Relaxed surfaces of BaB2C16 (Cmmm)

Miller indices refer to the conventional cell with roughly a = 7.5 Å, b = 13.2 Å, c = 5.5 Å. A slab's termination, or an adsorbate's site, needn't be the most stable one. Unless it was free, the lattice is the bulk crystal's, which may come from another functional.

A (001) slab (8 B, 4 Ba and 64 C atoms), relaxed in r2SCAN:
76
Lattice="7.5374 0 0 0.0067 13.0513 0 0 0 26.4688" pbc="T T F"
Ba 0 0 8.491
B 2.51 5.796 10.234
B 5.034 7.256 10.234
C 3.815 5.025 10.28
C 5.046 5.738 10.264
C 2.498 7.314 10.264
C 3.729 8.026 10.28
C 3.786 3.614 10.447
C 1.212 5.048 10.386
C 6.287 5.058 10.391
C 7.528 5.792 10.388
C 0.016 7.259 10.388
C 1.257 7.993 10.391
C 6.332 8.003 10.386
C 3.758 9.437 10.447
C 2.531 2.909 10.542
C 1.245 3.622 10.513
C 6.286 3.63 10.517
C 1.259 9.421 10.517
C 6.299 9.43 10.513
C 5.013 10.142 10.542
C 5.025 2.902 10.551
C 7.53 2.921 10.626
C 0.014 10.13 10.626
C 2.519 10.149 10.551
C 3.784 0.736 10.674
C 2.566 1.486 10.671
C 5.019 1.472 10.684
C 2.525 11.579 10.684
C 4.978 11.566 10.671
C 3.76 12.316 10.674
C 7.499 1.509 10.841
C 0.045 11.542 10.841
B 1.274 0.737 10.867
C 6.257 0.789 10.857
C 1.287 12.262 10.857
B 6.27 12.314 10.867
Ba 3.772 6.526 12.875
Ba 0 0 13.594
C 3.811 5.016 15.628
C 5.052 5.736 15.612
B 2.498 5.789 15.602
C 2.492 7.315 15.612
B 5.046 7.263 15.602
C 3.733 8.035 15.628
C 3.78 3.605 15.843
C 1.206 5.04 15.798
C 6.291 5.054 15.785
C 7.526 5.79 15.795
C 0.018 7.261 15.795
C 1.253 7.997 15.785
C 6.338 8.011 15.798
C 3.764 9.446 15.843
C 1.241 3.616 15.927
C 6.285 3.623 15.918
C 1.259 9.428 15.918
C 6.303 9.435 15.927
C 2.527 2.904 15.956
C 5.024 2.896 15.951
C 7.524 2.912 16.022
C 0.021 10.14 16.022
C 5.017 10.147 15.956
C 2.52 10.156 15.951
C 3.781 0.734 16.081
C 2.56 1.477 16.083
C 5.022 1.467 16.078
C 2.522 11.584 16.078
C 4.984 11.574 16.083
C 3.763 12.318 16.081
B 1.262 0.73 16.235
C 6.263 0.788 16.205
C 7.494 1.5 16.189
C 0.05 11.551 16.189
C 1.281 12.263 16.205
B 6.282 12.321 16.235
Ba 3.772 6.526 17.977

A (001) slab (4 B, 2 Ba and 32 C atoms), relaxed in r2SCAN with the first 19 atoms held:
38
Lattice="7.534 0 0 3.767 6.5286 0 0 0 23.8016" pbc="T T F"
Ba 0 0 10.567
C 1.316 0.713 13.234
C 3.767 0.728 13.234
C 6.218 0.713 13.234
C 2.531 1.448 13.234
C 5.003 1.448 13.234
B 7.534 1.463 13.234
C 2.513 2.885 13.234
C 5.021 2.885 13.234
C 7.534 2.963 13.234
C 3.767 3.566 13.234
C 6.28 3.644 13.234
C 8.788 3.644 13.234
B 3.767 5.066 13.234
C 6.298 5.08 13.234
C 8.77 5.08 13.234
C 5.083 5.816 13.234
C 7.534 5.8 13.234
C 9.985 5.816 13.234
B 7.534 1.457 7.943
B 3.767 5.072 7.943
C 1.32 0.709 7.98
C 3.767 0.727 8.042
C 6.214 0.709 7.98
C 2.528 1.445 8.036
C 5.006 1.445 8.036
C 2.513 2.885 8.042
C 5.021 2.885 8.042
C 7.534 2.961 8.03
C 3.767 3.568 8.03
C 6.28 3.643 8.042
C 8.788 3.643 8.042
C 6.295 5.084 8.036
C 8.773 5.084 8.036
C 5.087 5.82 7.98
C 7.534 5.802 8.042
C 9.981 5.82 7.98
Ba 0 0 15.723
